Relaxed point defects in HfO2 (Pca21)

Each is one defect in a periodic cell, named by the atoms that it adds and removes. Nearby atoms may have rearranged, and its site needn't be the most stable one. Unless it was free, the lattice is the bulk crystal's, which may come from another functional.

Cr in place of one Hf atom (CrHf31O64, atomic moments summing to 1.8 μB), loosely relaxed in HSE06:
96
Lattice="10.4936 0 0 5.2468 -10.0611 0 5.2468 0 -10.1195" pbc="T T T"
Hf 15.889 -8.873 -10.098
Hf 18.519 -6.25 -10.06
Hf 13.29 -6.184 -10.083
Hf 10.664 -3.852 -10.099
Hf 15.908 -3.849 -10.104
Hf 8.009 -1.176 -10.08
Hf 13.276 -1.166 -10.111
Cr 10.838 -8.744 -10.001
O 19.838 -9.818 -8.954
O 14.546 -9.884 -8.853
O 6.676 -0.116 -8.851
O 11.925 -5.196 -8.825
O 17.177 -5.204 -8.844
O 9.302 -4.845 -8.837
O 14.548 -4.841 -8.833
O 11.922 -0.163 -8.845
O 11.218 -7.874 -8.38
O 16.466 -7.857 -8.328
O 8.585 -7.182 -8.277
O 13.841 -7.209 -8.311
O 5.977 -2.814 -8.338
O 11.219 -2.833 -8.331
O 8.584 -2.17 -8.315
O 13.838 -2.151 -8.303
Hf 12.968 -8.883 -7.567
Hf 18.213 -8.876 -7.601
Hf 10.314 -6.179 -7.556
Hf 15.568 -6.205 -7.558
Hf 7.691 -3.841 -7.564
Hf 12.948 -3.828 -7.554
Hf 10.332 -1.171 -7.577
Hf 5.07 -1.118 -7.638
O 9.079 -9.873 -6.354
O 14.328 -9.882 -6.335
O 6.433 -5.196 -6.31
O 11.682 -5.19 -6.301
O 9.059 -4.858 -6.315
O 14.303 -4.854 -6.302
O 6.453 -0.169 -6.334
O 11.708 -0.181 -6.308
O 7.158 -7.879 -5.8
O 12.389 -7.862 -5.811
O 9.778 -7.214 -5.788
O 15.02 -7.221 -5.783
O 7.151 -2.85 -5.784
O 12.395 -2.838 -5.779
O 4.528 -2.168 -5.804
O 9.777 -2.186 -5.811
Hf 10.658 -8.891 -5.051
Hf 8.047 -1.178 -5.051
Hf 15.92 -8.89 -5.048
Hf 8.035 -6.217 -5.039
Hf 13.288 -6.21 -5.027
Hf 5.404 -3.83 -5.042
Hf 10.66 -3.833 -5.016
Hf 13.296 -1.169 -5.048
O 9.28 -9.885 -3.799
O 14.537 -9.883 -3.829
O 6.659 -5.217 -3.774
O 11.921 -5.209 -3.776
O 9.29 -4.872 -3.786
O 14.548 -4.865 -3.771
O 6.656 -0.19 -3.798
O 11.91 -0.194 -3.739
O 5.958 -7.868 -3.283
O 11.185 -7.871 -3.28
O 5.95 -2.848 -3.254
O 3.329 -2.209 -3.28
O 8.593 -2.217 -3.303
O 8.559 -7.221 -3.242
O 13.835 -7.222 -3.23
O 11.198 -2.859 -3.233
Hf 7.644 -8.871 -2.482
Hf 12.914 -8.899 -2.523
Hf 5.088 -6.223 -2.515
Hf 10.308 -6.213 -2.513
Hf 12.932 -3.864 -2.501
Hf 7.688 -3.847 -2.517
Hf 5.036 -1.186 -2.514
Hf 10.275 -1.152 -2.479
O 8.871 -0.004 -1.402
O 8.977 -9.922 -1.261
O 9.052 -4.854 -1.252
O 6.331 -0.153 -1.255
O 6.429 -5.223 -1.24
O 11.675 -5.211 -1.245
O 3.809 -4.971 -1.236
O 1.04 -0.025 -1.165
O 7.141 -7.861 -0.678
O 12.399 -7.881 -0.728
O 9.752 -7.224 -0.738
O 1.891 -2.822 -0.749
O 7.135 -2.842 -0.744
O 4.491 -2.223 -0.741
O 9.764 -2.212 -0.722
O 4.616 -7.433 -0.646

Cr in place of one Hf atom (CrHf31O64, charge -1, atomic moments summing to 2.7 μB), loosely relaxed in HSE06:
96
Lattice="10.4936 0 0 5.2468 -10.0611 0 5.2468 0 -10.1195" pbc="T T T"
Hf 15.89 -8.879 -10.11
Hf 18.575 -6.261 -10.092
Hf 13.275 -6.199 -10.096
Hf 15.917 -3.864 -10.109
Hf 10.657 -3.845 -10.109
Hf 13.289 -1.166 -10.117
Cr 10.849 -8.788 -9.917
O 14.529 -9.876 -8.86
O 19.814 -9.837 -8.921
O 11.91 -0.171 -8.862
O 6.667 -0.112 -8.856
O 11.918 -5.191 -8.838
O 17.167 -5.209 -8.845
O 9.295 -4.832 -8.834
O 14.539 -4.84 -8.84
O 16.452 -7.874 -8.317
O 11.208 -7.846 -8.252
O 8.572 -7.18 -8.273
O 13.834 -7.199 -8.307
O 5.965 -2.821 -8.334
O 11.209 -2.834 -8.327
O 8.566 -2.163 -8.319
O 13.829 -2.157 -8.298
Hf 12.947 -8.863 -7.56
Hf 18.206 -8.885 -7.609
Hf 10.31 -6.179 -7.552
Hf 15.572 -6.2 -7.574
Hf 7.685 -3.843 -7.578
Hf 12.943 -3.836 -7.564
Hf 10.312 -1.168 -7.593
Hf 5.067 -1.13 -7.627
O 9.077 -9.87 -6.346
O 14.326 -9.879 -6.337
O 6.433 -5.201 -6.312
O 11.685 -5.192 -6.307
O 9.05 -4.847 -6.305
O 14.309 -4.847 -6.308
O 6.449 -0.174 -6.331
O 11.705 -0.183 -6.337
O 7.162 -7.883 -5.798
O 12.411 -7.879 -5.759
O 9.782 -7.199 -5.756
O 15.027 -7.215 -5.791
O 7.146 -2.849 -5.787
O 12.398 -2.843 -5.779
O 4.531 -2.17 -5.796
O 9.779 -2.184 -5.813
Hf 15.92 -8.893 -5.063
Hf 8.048 -1.179 -5.055
Hf 13.295 -1.171 -5.056
Hf 10.662 -8.884 -5.049
Hf 8.031 -6.218 -5.028
Hf 13.3 -6.204 -5.026
Hf 5.406 -3.844 -5.035
Hf 10.659 -3.837 -5.021
O 9.281 -9.887 -3.803
O 14.541 -9.883 -3.83
O 6.674 -5.199 -3.783
O 11.917 -5.212 -3.786
O 9.296 -4.871 -3.784
O 14.546 -4.871 -3.769
O 6.66 -0.191 -3.797
O 11.909 -0.18 -3.8
O 5.948 -7.875 -3.281
O 11.175 -7.887 -3.258
O 5.946 -2.846 -3.251
O 3.323 -2.195 -3.271
O 8.586 -2.222 -3.313
O 8.55 -7.219 -3.226
O 13.815 -7.221 -3.24
O 11.196 -2.855 -3.241
Hf 7.629 -8.895 -2.479
Hf 12.924 -8.905 -2.518
Hf 5.058 -6.262 -2.455
Hf 10.304 -6.219 -2.513
Hf 7.69 -3.851 -2.518
Hf 12.933 -3.863 -2.509
Hf 5.045 -1.178 -2.52
Hf 10.298 -1.149 -2.483
O 14.146 -10.055 -1.395
O 9.024 -9.89 -1.265
O 11.682 -5.219 -1.263
O 9.054 -4.859 -1.256
O 1.159 -0.17 -1.257
O 6.356 -0.163 -1.261
O 6.438 -5.21 -1.247
O 3.813 -4.881 -1.241
O 7.142 -7.88 -0.673
O 12.39 -7.892 -0.722
O 4.551 -7.275 -0.681
O 9.762 -7.209 -0.72
O 1.904 -2.855 -0.732
O 7.135 -2.838 -0.741
O 4.5 -2.19 -0.733
O 9.767 -2.221 -0.724
Hf 2.747 -1.158 -0.001

Cr in place of one Hf atom (CrHf31O64, charge -2, atomic moments summing to 3.5 μB), relaxed in HSE06:
96
Lattice="10.4936 0 0 5.2468 -10.0611 0 5.2468 0 -10.1195" pbc="T T T"
Hf 13.271 -6.224 -10.116
Hf 18.571 -6.233 -10.109
Hf 10.655 -3.85 -10.114
Hf 15.924 -3.869 -10.104
Cr 10.725 -8.754 -9.982
O 14.521 -9.883 -8.872
O 19.729 -9.857 -8.889
O 9.276 -4.823 -8.85
O 6.653 -0.159 -8.854
O 11.882 -0.194 -8.879
O 11.907 -5.216 -8.846
O 17.149 -5.22 -8.84
O 14.531 -4.844 -8.845
O 16.451 -7.889 -8.314
O 8.575 -7.18 -8.28
O 13.834 -7.213 -8.322
O 11.206 -2.855 -8.319
O 5.953 -2.838 -8.316
O 8.571 -2.172 -8.299
O 13.831 -2.178 -8.308
O 11.239 -7.845 -7.96
Hf 12.926 -8.881 -7.568
Hf 18.206 -8.9 -7.631
Hf 15.568 -6.206 -7.586
Hf 12.946 -3.853 -7.578
Hf 7.684 -3.849 -7.584
Hf 10.307 -1.172 -7.607
Hf 5.074 -1.113 -7.644
Hf 10.304 -6.184 -7.532
O 11.723 -0.188 -6.366
O 9.098 -9.857 -6.344
O 14.347 -9.885 -6.342
O 6.436 -5.206 -6.317
O 11.703 -5.202 -6.298
O 9.055 -4.837 -6.301
O 14.319 -4.845 -6.318
O 6.469 -0.204 -6.32
O 7.179 -7.883 -5.804
O 15.046 -7.203 -5.793
O 7.166 -2.856 -5.778
O 12.413 -2.848 -5.78
O 4.546 -2.169 -5.798
O 9.8 -2.181 -5.8
O 9.798 -7.168 -5.695
O 12.481 -7.936 -5.645
Hf 10.69 -8.875 -5.06
Hf 15.935 -8.898 -5.084
Hf 8.062 -1.176 -5.059
Hf 13.315 -1.165 -5.071
Hf 8.037 -6.217 -5.024
Hf 13.313 -6.207 -5.024
Hf 5.42 -3.843 -5.045
Hf 10.673 -3.843 -5.025
O 11.913 -0.161 -3.856
O 9.298 -9.889 -3.812
O 14.55 -9.875 -3.833
O 6.689 -5.19 -3.788
O 11.928 -5.211 -3.782
O 9.308 -4.859 -3.781
O 14.556 -4.864 -3.783
O 6.672 -0.198 -3.794
O 5.954 -7.876 -3.293
O 5.952 -2.843 -3.254
O 3.331 -2.188 -3.273
O 8.593 -2.216 -3.306
O 11.177 -7.901 -3.229
O 8.562 -7.211 -3.225
O 13.821 -7.206 -3.231
O 11.205 -2.855 -3.24
Hf 7.645 -8.906 -2.49
Hf 12.943 -8.902 -2.525
Hf 5.064 -6.251 -2.467
Hf 10.309 -6.221 -2.515
Hf 12.941 -3.852 -2.504
Hf 7.699 -3.849 -2.519
Hf 5.065 -1.164 -2.527
Hf 10.322 -1.146 -2.492
O 14.195 -10.037 -1.39
O 1.347 -0.356 -1.369
O 9.097 -9.847 -1.269
O 6.442 -5.198 -1.256
O 11.693 -5.231 -1.263
O 9.059 -4.859 -1.26
O 3.826 -4.833 -1.259
O 6.405 -0.176 -1.27
O 7.152 -7.868 -0.744
O 12.404 -7.903 -0.713
O 4.502 -7.183 -0.726
O 9.786 -7.194 -0.709
O 1.935 -2.908 -0.682
O 7.147 -2.844 -0.735
O 4.52 -2.174 -0.735
O 9.789 -2.214 -0.723
Hf 10.653 -8.89 -0.005
Hf 8.05 -1.161 -0.003
Hf 2.761 -1.144 -0.018

Cr in place of one Hf atom (CrHf31O64, charge -3, atomic moments summing to 4.2 μB), loosely relaxed in HSE06:
96
Lattice="10.4936 0 0 5.2468 -10.0611 0 5.2468 0 -10.1195" pbc="T T T"
Hf 15.902 -8.892 -10.111
Hf 13.268 -6.223 -10.113
Hf 18.57 -6.225 -10.117
Hf 10.659 -3.852 -10.114
Hf 15.922 -3.862 -10.098
Cr 10.714 -8.759 -9.997
O 14.502 -9.881 -8.875
O 19.717 -9.853 -8.9
O 9.267 -4.823 -8.857
O 6.644 -0.161 -8.853
O 11.858 -0.224 -8.865
O 11.897 -5.22 -8.838
O 17.143 -5.235 -8.833
O 14.52 -4.843 -8.848
O 16.445 -7.902 -8.313
O 8.576 -7.18 -8.289
O 13.832 -7.211 -8.319
O 11.198 -2.869 -8.313
O 5.949 -2.844 -8.312
O 8.565 -2.172 -8.295
O 13.828 -2.175 -8.316
O 11.237 -7.847 -7.971
Hf 5.074 -1.106 -7.652
Hf 12.924 -8.88 -7.569
Hf 18.201 -8.897 -7.635
Hf 15.574 -6.198 -7.583
Hf 7.685 -3.855 -7.579
Hf 12.945 -3.847 -7.582
Hf 10.304 -1.173 -7.605
Hf 10.305 -6.185 -7.539
O 11.73 -0.189 -6.358
O 9.104 -9.856 -6.35
O 14.356 -9.878 -6.344
O 6.453 -5.225 -6.298
O 11.709 -5.207 -6.295
O 9.063 -4.842 -6.302
O 14.329 -4.834 -6.319
O 6.474 -0.213 -6.316
O 7.18 -7.881 -5.806
O 15.049 -7.204 -5.796
O 7.168 -2.857 -5.777
O 12.418 -2.846 -5.781
O 4.546 -2.168 -5.807
O 9.804 -2.181 -5.791
O 12.481 -7.937 -5.655
O 9.797 -7.172 -5.698
Hf 10.694 -8.878 -5.058
Hf 15.937 -8.899 -5.086
Hf 5.427 -3.84 -5.051
Hf 8.062 -1.17 -5.059
Hf 13.316 -1.158 -5.077
Hf 8.039 -6.216 -5.019
Hf 13.316 -6.202 -5.032
Hf 10.679 -3.847 -5.021
O 11.915 -0.166 -3.855
O 9.3 -9.893 -3.819
O 14.554 -9.872 -3.839
O 6.693 -5.182 -3.78
O 11.923 -5.228 -3.769
O 9.311 -4.859 -3.78
O 14.557 -4.862 -3.789
O 6.673 -0.196 -3.784
O 5.955 -7.874 -3.296
O 5.951 -2.843 -3.251
O 3.331 -2.184 -3.271
O 8.59 -2.208 -3.3
O 11.176 -7.907 -3.233
O 8.564 -7.208 -3.218
O 13.825 -7.202 -3.249
O 11.206 -2.856 -3.241
Hf 7.646 -8.907 -2.487
Hf 12.948 -8.888 -2.522
Hf 5.068 -6.245 -2.473
Hf 10.315 -6.222 -2.509
Hf 7.702 -3.843 -2.512
Hf 12.94 -3.849 -2.509
Hf 5.067 -1.162 -2.525
Hf 10.325 -1.142 -2.494
O 14.202 -10.024 -1.392
O 1.347 -0.355 -1.362
O 9.102 -9.85 -1.273
O 11.695 -5.225 -1.252
O 9.065 -4.854 -1.259
O 3.829 -4.83 -1.259
O 6.411 -0.181 -1.26
O 6.451 -5.214 -1.247
O 7.149 -7.87 -0.748
O 12.397 -7.895 -0.722
O 4.495 -7.193 -0.744
O 9.787 -7.191 -0.698
O 1.93 -2.903 -0.688
O 7.147 -2.845 -0.732
O 4.519 -2.17 -0.728
O 9.784 -2.214 -0.73
Hf 2.757 -1.14 -0.015
Hf 8.043 -1.147 -0.009

Cr in place of one Hf atom (CrHf31O64, charge -4, atomic moments summing to 3.4 μB), relaxed in HSE06:
96
Lattice="10.4936 0 0 5.2468 -10.0611 0 5.2468 0 -10.1195" pbc="T T T"
Hf 18.558 -6.231 -10.111
Hf 15.894 -3.88 -10.095
Hf 10.606 -3.804 -10.103
Hf 13.315 -1.14 -10.1
Hf 13.258 -6.367 -9.981
Cr 11.216 -8.304 -9.894
O 14.523 -9.921 -8.891
O 11.845 -0.217 -8.897
O 19.657 -9.937 -8.822
O 11.876 -5.257 -8.822
O 17.143 -5.235 -8.838
O 14.524 -4.872 -8.836
O 9.265 -4.842 -8.841
O 6.648 -0.396 -8.748
O 16.429 -7.916 -8.313
O 8.543 -7.173 -8.274
O 5.921 -2.917 -8.277
O 11.215 -2.881 -8.291
O 8.604 -2.229 -8.33
O 13.837 -2.247 -8.306
O 13.848 -7.134 -8.113
O 11.07 -7.992 -7.869
Hf 12.885 -8.884 -7.664
Hf 18.224 -8.931 -7.655
Hf 15.595 -6.208 -7.556
Hf 7.677 -3.851 -7.587
Hf 12.952 -3.9 -7.577
Hf 10.297 -1.196 -7.62
Hf 5.07 -1.134 -7.628
Hf 10.29 -6.196 -7.531
O 14.353 -9.904 -6.382
O 11.75 -0.231 -6.399
O 9.104 -9.865 -6.325
O 6.459 -5.217 -6.285
O 11.705 -5.221 -6.287
O 9.068 -4.842 -6.31
O 14.343 -4.835 -6.289
O 6.469 -0.208 -6.28
O 7.198 -7.905 -5.843
O 15.079 -7.198 -5.764
O 7.18 -2.856 -5.783
O 12.428 -2.874 -5.771
O 4.557 -2.19 -5.767
O 9.806 -2.189 -5.796
O 9.803 -7.152 -5.708
O 12.481 -7.912 -5.633
Hf 15.928 -8.928 -5.158
Hf 10.709 -8.858 -5.08
Hf 8.058 -1.165 -5.065
Hf 13.329 -1.187 -5.087
Hf 8.047 -6.229 -5.04
Hf 13.359 -6.223 -4.993
Hf 5.436 -3.863 -5.008
Hf 10.685 -3.85 -5.019
O 14.559 -9.886 -3.859
O 11.906 -0.201 -3.888
O 9.307 -9.901 -3.832
O 6.753 -5.187 -3.76
O 11.956 -5.206 -3.768
O 9.336 -4.868 -3.787
O 6.683 -0.181 -3.786
O 14.613 -4.886 -3.747
O 5.941 -7.903 -3.463
O 8.633 -7.255 -3.333
O 5.958 -2.814 -3.26
O 3.325 -2.191 -3.267
O 8.59 -2.211 -3.298
O 11.189 -7.887 -3.218
O 13.854 -7.217 -3.204
O 11.2 -2.851 -3.237
Hf 7.634 -8.898 -2.605
Hf 12.942 -8.888 -2.52
Hf 10.284 -6.214 -2.504
Hf 12.952 -3.856 -2.486
Hf 7.698 -3.839 -2.462
Hf 5.061 -1.153 -2.536
Hf 10.315 -1.133 -2.486
Hf 5.188 -6.346 -2.385
O 14.17 -10.051 -1.41
O 1.308 -0.231 -1.363
O 9.058 -9.8 -1.303
O 6.998 -7.465 -1.302
O 11.672 -5.229 -1.251
O 6.347 -5.033 -1.26
O 9.055 -4.865 -1.266
O 6.379 -0.161 -1.28
O 3.779 -4.808 -1.225
O 12.38 -7.903 -0.707
O 4.462 -7.169 -0.709
O 9.748 -7.216 -0.682
O 1.895 -2.862 -0.696
O 7.132 -2.795 -0.708
O 9.786 -2.214 -0.723
O 4.495 -2.136 -0.749
Hf 10.634 -8.912 -0.01
Hf 2.709 -1.078 -0.029
